Relaxed structures: Fm-3m LiF(100) on P21/c La2Si2O7(001)

6 cells of LiF(100) on 1 of La2Si2O7(001), with [011] along [100]; the film is strained by +3.9% and −3.3% in the plane and −0.1% along its normal. The learned potential PET-MAD placed the film on the substrate, for up to three pairs of terminations. DFT then relaxed up to 6 Å on each side of the interface, with the rest of the substrate held and the rest of the film rigid, and the same atoms of each slab alone.

The interface (54 F, 12 La, 54 Li, 42 O and 12 Si atoms), relaxed in r2SCAN+rVV10:
174
Lattice="5.4243 0 0 0 8.7458 0 0 0 51.2" pbc="T T F"
O 3.498 3.251 6.817
La 1.684 2.153 7.355
O 0.544 3.92 7.441
Si 4.408 4.219 7.76
O 4.05 5.777 7.795
O 0.098 1.232 9.028
O 1.246 6.981 8.965
La 4.316 7.543 9.052
O 2.94 1.236 9.262
O 4.152 3.617 9.304
Si 4.285 2.062 9.729
Si 1.471 6.635 10.508
O 1.414 5.079 10.979
O 2.853 7.35 11.012
O 0.222 7.448 11.233
La 1.464 0.928 11.277
O 4.529 1.913 11.315
O 1.965 2.873 12.406
Si 1.575 4.435 12.47
La 4.201 7.076 13.157
O 2.808 5.109 13.284
O 2.728 0.295 13.447
O 0.219 4.668 13.35
O 0.138 0.736 13.513
La 4.169 2.703 13.641
Si 1.371 0.062 14.328
O 0.981 7.246 14.391
La 1.494 5.317 15.511
O 3.78 6.428 15.456
O 2.77 3.097 15.647
O 1.542 0.685 15.821
O 0.181 3.019 15.903
Si 1.545 2.225 16.327
Si 4.066 6.52 17.039
O 0.006 5.727 17.463
O 4.07 8.061 17.545
O 2.841 5.648 17.719
O 1.832 2.318 17.91
La 4.117 3.428 17.854
O 4.63 1.5 18.975
Si 4.24 8.684 19.038
La 1.442 6.043 19.725
O 0.049 8.01 19.852
O 2.884 8.451 19.919
O 5.393 4.078 20.016
O 2.803 3.637 20.082
La 1.41 1.67 20.209
Si 4.037 4.306 20.913
O 3.606 5.862 20.985
O 0.85 6.479 22.045
La 4.181 7.847 22.027
O 5.415 1.29 22.157
O 4.232 3.683 22.415
O 2.789 1.436 22.486
Si 4.209 2.127 22.916
Si 1.227 6.607 23.593
O 2.571 7.514 23.807
O 0.034 7.503 24.281
O 1.514 5.189 24.361
La 1.376 1.182 24.502
O 4.507 1.862 24.473
La 3.685 6.699 25.79
Si 1.127 4.581 25.877
O 1.572 3.026 25.951
O 5.002 4.887 26.209
F 2.265 8.638 26.413
O 1.99 5.561 26.867
Li 2.215 2.582 27.806
Li 4.944 5.034 28.148
F 4.189 6.992 28.218
Li 2.298 8.715 28.264
F 0.862 1.069 28.478
F 3.63 1.152 28.5
Li 4.967 2.498 28.51
F 0.874 3.82 28.646
F 3.615 3.824 28.587
Li 2.267 5.009 28.564
Li 4.916 8.625 28.637
F 2.277 8.258 30.287
F 2.286 5.474 30.403
Li 3.688 6.855 30.4
Li 0.954 1.103 30.465
Li 3.577 1.122 30.481
Li 0.904 3.889 30.514
Li 3.631 3.886 30.487
F 5.019 5.444 30.481
F 5.02 8.323 30.479
F 2.266 2.485 30.633
F 4.978 2.46 30.565
Li 0.93 6.851 30.615
F 0.931 1.007 32.492
F 3.631 1.01 32.489
Li 2.276 2.498 32.508
Li 4.991 2.485 32.491
F 0.925 3.978 32.496
F 3.638 3.975 32.49
Li 2.297 5.409 32.485
Li 4.985 5.407 32.472
F 0.941 6.878 32.489
F 3.636 6.88 32.456
Li 2.294 8.329 32.496
Li 4.987 8.343 32.477
Li 0.928 1.043 34.471
Li 3.64 1.043 34.471
F 2.284 2.5 34.471
F 4.996 2.5 34.471
Li 0.928 3.958 34.471
Li 3.64 3.958 34.471
F 2.284 5.416 34.471
F 4.996 5.416 34.471
Li 0.928 6.873 34.471
Li 3.64 6.873 34.471
F 2.284 8.331 34.471
F 4.996 8.331 34.471
F 0.928 1.043 36.452
F 3.64 1.043 36.452
Li 2.284 2.5 36.452
Li 4.996 2.5 36.452
F 0.928 3.958 36.452
F 3.64 3.958 36.452
Li 2.284 5.416 36.452
Li 4.996 5.416 36.452
F 0.928 6.873 36.452
F 3.64 6.873 36.452
Li 2.284 8.331 36.452
Li 4.996 8.331 36.452
Li 0.928 1.043 38.432
Li 3.64 1.043 38.432
F 2.284 2.5 38.432
F 4.996 2.5 38.432
Li 0.928 3.958 38.432
Li 3.64 3.958 38.432
F 2.284 5.416 38.432
F 4.996 5.416 38.432
Li 0.928 6.873 38.432
Li 3.64 6.873 38.432
F 2.284 8.331 38.432
F 4.996 8.331 38.432
F 0.928 1.043 40.412
F 3.64 1.043 40.412
Li 2.284 2.5 40.412
Li 4.996 2.5 40.412
F 0.928 3.958 40.412
F 3.64 3.958 40.412
Li 2.284 5.416 40.412
Li 4.996 5.416 40.412
F 0.928 6.873 40.412
F 3.64 6.873 40.412
Li 2.284 8.331 40.412
Li 4.996 8.331 40.412
Li 0.933 1.045 42.403
Li 3.645 1.045 42.403
F 2.287 2.5 42.395
F 4.999 2.5 42.395
Li 0.933 3.96 42.403
Li 3.645 3.96 42.403
F 2.287 5.415 42.395
F 4.999 5.415 42.395
Li 0.933 6.875 42.403
Li 3.645 6.875 42.403
F 2.287 8.33 42.395
F 4.999 8.33 42.395
Li 2.286 2.499 44.332
Li 4.998 2.499 44.332
Li 2.286 5.414 44.332
Li 4.998 5.414 44.332
Li 2.286 8.329 44.332
Li 4.998 8.329 44.332
F 0.932 1.042 44.414
F 3.644 1.042 44.414
F 0.932 3.958 44.414
F 3.644 3.958 44.414
F 0.932 6.873 44.414
F 3.644 6.873 44.414

The strained slab of Fm-3m LiF(100) alone (54 F and 54 Li atoms), relaxed in r2SCAN+rVV10:
108
Lattice="5.4243 0 0 0 8.7458 0 0 0 30.24" pbc="T T F"
F 0.928 1.073 7.172
F 3.641 1.072 7.171
Li 2.283 2.529 7.231
Li 4.995 2.529 7.231
F 0.928 3.988 7.172
F 3.64 3.988 7.172
Li 2.283 5.444 7.231
Li 4.995 5.444 7.231
F 0.927 6.903 7.172
F 3.639 6.903 7.171
Li 2.284 8.361 7.231
Li 4.995 8.359 7.23
Li 0.927 1.073 9.166
Li 3.64 1.072 9.167
F 2.284 2.53 9.178
F 4.996 2.53 9.178
Li 0.926 3.987 9.166
Li 3.638 3.988 9.166
F 2.283 5.446 9.178
F 4.995 5.446 9.178
Li 0.924 6.905 9.164
Li 3.637 6.902 9.166
F 2.284 8.361 9.178
F 4.996 8.361 9.178
F 0.927 1.073 11.158
F 3.639 1.073 11.158
Li 2.281 2.53 11.159
Li 4.993 2.531 11.159
F 0.926 3.988 11.158
F 3.639 3.988 11.158
Li 2.28 5.446 11.158
Li 4.993 5.445 11.158
F 0.927 6.904 11.158
F 3.639 6.904 11.158
Li 2.281 8.36 11.159
Li 4.993 8.361 11.159
Li 0.926 1.074 13.142
Li 3.638 1.074 13.142
F 2.282 2.531 13.142
F 4.994 2.531 13.142
Li 0.926 3.989 13.142
Li 3.638 3.989 13.142
F 2.282 5.447 13.142
F 4.994 5.447 13.142
Li 0.926 6.904 13.142
Li 3.638 6.904 13.142
F 2.282 8.362 13.142
F 4.994 8.362 13.142
F 0.926 1.074 15.122
F 3.638 1.074 15.122
Li 2.282 2.531 15.122
Li 4.994 2.531 15.122
F 0.926 3.989 15.122
F 3.638 3.989 15.122
Li 2.282 5.447 15.122
Li 4.994 5.447 15.122
F 0.926 6.904 15.122
F 3.638 6.904 15.122
Li 2.282 8.362 15.122
Li 4.994 8.362 15.122
Li 0.926 1.074 17.102
Li 3.638 1.074 17.102
F 2.282 2.531 17.102
F 4.994 2.531 17.102
Li 0.926 3.989 17.102
Li 3.638 3.989 17.102
F 2.282 5.447 17.102
F 4.994 5.447 17.102
Li 0.926 6.904 17.102
Li 3.638 6.904 17.102
F 2.282 8.362 17.102
F 4.994 8.362 17.102
F 0.926 1.074 19.083
F 3.638 1.074 19.083
Li 2.282 2.531 19.083
Li 4.994 2.531 19.083
F 0.926 3.989 19.083
F 3.638 3.989 19.083
Li 2.282 5.447 19.083
Li 4.994 5.447 19.083
F 0.926 6.904 19.083
F 3.638 6.904 19.083
Li 2.282 8.362 19.083
Li 4.994 8.362 19.083
Li 0.931 1.076 21.074
Li 3.643 1.076 21.074
F 2.285 2.531 21.065
F 4.997 2.531 21.065
Li 0.931 3.991 21.074
Li 3.643 3.991 21.074
F 2.285 5.446 21.065
F 4.997 5.446 21.065
Li 0.931 6.907 21.074
Li 3.643 6.907 21.074
F 2.285 8.361 21.065
F 4.997 8.361 21.065
Li 2.284 2.53 23.002
Li 4.997 2.53 23.002
Li 2.284 5.445 23.002
Li 4.997 5.445 23.002
Li 2.284 8.36 23.002
Li 4.997 8.36 23.002
F 0.93 1.073 23.085
F 3.643 1.073 23.085
F 0.93 3.989 23.085
F 3.643 3.989 23.085
F 0.93 6.904 23.085
F 3.643 6.904 23.085

The interface (54 F, 12 La, 54 Li, 42 O and 12 Si atoms), relaxed in r2SCAN+rVV10:
174
Lattice="5.4243 0 0 0 8.7458 0 0 0 51.84" pbc="T T F"
O 5.419 4.089 6.799
O 2.74 3.845 6.968
La 1.495 5.597 7.049
Si 4.106 4.247 7.698
O 3.914 5.895 7.934
O 4.29 3.49 9.131
O 1.218 6.728 9.096
La 4.183 7.782 9.332
O 0.071 1.001 9.386
O 3.008 1.152 9.72
Si 4.346 2.062 9.903
Si 1.401 6.577 10.702
O 1.389 5.036 11.175
O 2.753 7.328 11.193
O 0.139 7.409 11.338
La 1.412 0.993 11.446
O 4.686 2.287 11.479
O 1.965 2.873 12.617
Si 1.575 4.435 12.68
La 4.201 7.076 13.367
O 2.808 5.109 13.495
O 0.219 4.668 13.561
O 2.728 0.295 13.658
O 0.138 0.736 13.724
La 4.169 2.703 13.851
Si 1.371 0.062 14.538
O 0.981 7.246 14.602
La 1.494 5.317 15.722
O 3.78 6.428 15.666
O 2.77 3.097 15.857
O 1.542 0.685 16.032
O 0.181 3.019 16.114
Si 1.545 2.225 16.538
Si 4.066 6.52 17.249
O 0.006 5.727 17.673
O 4.07 8.061 17.755
O 2.841 5.648 17.93
O 1.832 2.318 18.121
La 4.117 3.428 18.065
O 4.63 1.5 19.185
Si 4.24 8.684 19.249
La 1.442 6.043 19.936
O 0.049 8.01 20.063
O 2.884 8.451 20.129
O 5.393 4.078 20.226
O 2.803 3.637 20.292
La 1.41 1.67 20.419
Si 4.036 4.327 21.096
O 3.63 5.879 21.139
O 0.922 6.477 22.298
La 4.195 7.765 22.316
O 0.009 1.343 22.454
O 2.807 1.435 22.57
O 4.203 3.726 22.614
Si 4.164 2.176 23.067
Si 1.271 6.704 23.867
O 2.597 7.634 24.058
O 0.115 7.741 24.402
La 1.399 0.981 24.456
O 1.367 5.277 24.638
O 4.292 1.985 24.675
O 1.573 2.923 25.902
Si 1.431 4.575 26.108
La 4.065 3.15 26.713
O 0.085 4.851 26.931
O 2.751 4.981 26.925
F 4.121 1.193 28.565
Li 0.088 5.298 28.808
Li 2.774 5.35 28.807
F 1.418 6.712 29.146
F 4.132 6.794 29.132
Li 0.107 8.069 29.132
Li 2.731 8.077 29.134
F 1.415 0.803 29.158
F 1.426 3.625 29.217
F 4.129 3.738 29.162
Li 0.138 2.271 29.334
Li 2.691 2.259 29.352
Li 1.421 3.842 31.116
Li 4.13 3.831 31.123
Li 1.418 6.629 31.097
Li 4.132 6.647 31.078
F 0.042 8.171 31.123
F 2.797 8.173 31.121
Li 1.416 0.799 31.187
F 0.041 2.248 31.18
F 2.797 2.248 31.187
F 0.061 5.229 31.157
F 2.779 5.232 31.16
Li 4.132 0.826 31.32
F 1.419 0.831 33.148
F 1.419 3.758 33.134
F 4.132 3.759 33.139
Li 0.059 5.224 33.127
Li 2.778 5.225 33.128
F 1.419 6.684 33.13
F 4.132 6.684 33.138
F 4.132 0.833 33.181
Li 0.069 2.318 33.152
Li 2.767 2.317 33.154
Li 0.066 8.108 33.154
Li 2.771 8.108 33.153
Li 1.419 0.842 35.129
Li 4.132 0.842 35.129
F 0.063 2.3 35.129
F 2.775 2.3 35.129
Li 1.419 3.757 35.129
Li 4.132 3.757 35.129
F 0.063 5.215 35.129
F 2.775 5.215 35.129
Li 1.419 6.673 35.129
Li 4.132 6.673 35.129
F 0.063 8.13 35.129
F 2.775 8.13 35.129
F 1.419 0.842 37.11
F 4.132 0.842 37.11
Li 0.063 2.3 37.11
Li 2.775 2.3 37.11
F 1.419 3.757 37.11
F 4.132 3.757 37.11
Li 0.063 5.215 37.11
Li 2.775 5.215 37.11
F 1.419 6.673 37.11
F 4.132 6.673 37.11
Li 0.063 8.13 37.11
Li 2.775 8.13 37.11
Li 1.419 0.842 39.09
Li 4.132 0.842 39.09
F 0.063 2.3 39.09
F 2.775 2.3 39.09
Li 1.419 3.757 39.09
Li 4.132 3.757 39.09
F 0.063 5.215 39.09
F 2.775 5.215 39.09
Li 1.419 6.673 39.09
Li 4.132 6.673 39.09
F 0.063 8.13 39.09
F 2.775 8.13 39.09
F 1.419 0.842 41.07
F 4.132 0.842 41.07
Li 0.063 2.3 41.07
Li 2.775 2.3 41.07
F 1.419 3.757 41.07
F 4.132 3.757 41.07
Li 0.063 5.215 41.07
Li 2.775 5.215 41.07
F 1.419 6.673 41.07
F 4.132 6.673 41.07
Li 0.063 8.13 41.07
Li 2.775 8.13 41.07
Li 1.425 0.844 43.061
Li 4.137 0.844 43.061
F 0.066 2.299 43.053
F 2.779 2.299 43.053
Li 1.425 3.76 43.061
Li 4.137 3.76 43.061
F 0.066 5.214 43.053
F 2.779 5.214 43.053
Li 1.425 6.675 43.061
Li 4.137 6.675 43.061
F 0.066 8.129 43.053
F 2.779 8.129 43.053
Li 0.066 2.298 44.99
Li 2.778 2.298 44.99
Li 0.066 5.213 44.99
Li 2.778 5.213 44.99
Li 0.066 8.129 44.99
Li 2.778 8.129 44.99
F 1.424 0.842 45.072
F 4.136 0.842 45.072
F 1.424 3.757 45.072
F 4.136 3.757 45.072
F 1.424 6.672 45.072
F 4.136 6.672 45.072
